Relaxed crystal structures

GaS (P63/mmc), relaxed in HSE06:
{"group": "P6_3/mmc", "cell": {"a": 3.599, "c": 17.284}, "sites": [["Ga", "4f", "1/3", "2/3", 0.1788], ["S", "4f", "1/3", "2/3", 0.6172]]}

TlGaS2 (I4/mcm), relaxed in HSE06:
{"group": "I4/mcm", "cell": {"a": 7.902, "c": 6.247}, "sites": [["Tl", "4a", 0, 0, 0.25], ["Ga", "4b", 0, 0.5, 0.25], ["S", "8h", 0.1522, 0.6522, 0]]}

YGaS2 (R-3m), relaxed in HSE06:
{"group": "R-3m", "cell": {"a": 3.969, "c": 21.143}, "sites": [["Ga", "3a", 0, 0, 0], ["Y", "3b", 0, 0, 0.5], ["S", "6c", 0, 0, 0.2381]]}

GaS (Pnnm), relaxed in HSE06:
{"group": "Pnnm", "cell": {"a": 5.539, "b": 9.128, "c": 3.673}, "sites": [["Ga", "4g", 0.0775, 0.1269, 0], ["S", "4g", 0.8255, 0.3326, 0]]}

TlLu2GaS4 (R-3m), relaxed in HSE06:
{"group": "R-3m", "cell": {"a": 3.924, "c": 43.711}, "sites": [["Ga", "3a", 0, 0, 0], ["Tl", "3b", 0, 0, 0.5], ["Lu", "6c", 0, 0, 0.2529], ["S", "6c", 0, 0, 0.114], ["S", "6c", 0, 0, 0.3799]]}

TlY2GaS4 (R-3m), relaxed in HSE06:
{"group": "R-3m", "cell": {"a": 3.997, "c": 43.631}, "sites": [["Ga", "3a", 0, 0, 0], ["Tl", "3b", 0, 0, 0.5], ["Y", "6c", 0, 0, 0.2529], ["S", "6c", 0, 0, 0.1145], ["S", "6c", 0, 0, 0.3793]]}

TlGaS2 (I-4m2), relaxed in HSE06:
{"group": "I-4m2", "cell": {"a": 3.694, "c": 13.791}, "sites": [["Tl", "2a", 0, 0, 0], ["Ga", "2c", 0, 0.5, 0.25], ["S", "4e", 0, 0, 0.3503]]}

TlGaS2 (C2/c), relaxed in HSE06:
{"group": "C2/c", "cell": {"a": 10.079, "b": 8.876, "c": 6.08, "beta": 126.22}, "sites": [["Tl", "4e", 0, 0.4051, 0.25], ["Ga", "4e", 0, 0.9908, 0.25], ["S", "8f", 0.1491, 0.1374, 0.1548]]}

TlY2GaS4 (R-3m), relaxed in r2SCAN:
{"group": "R-3m", "cell": {"a": 3.996, "c": 43.572}, "sites": [["Ga", "3a", 0, 0, 0], ["Tl", "3b", 0, 0, 0.5], ["Y", "6c", 0, 0, 0.2531], ["S", "6c", 0, 0, 0.1146], ["S", "6c", 0, 0, 0.379]]}
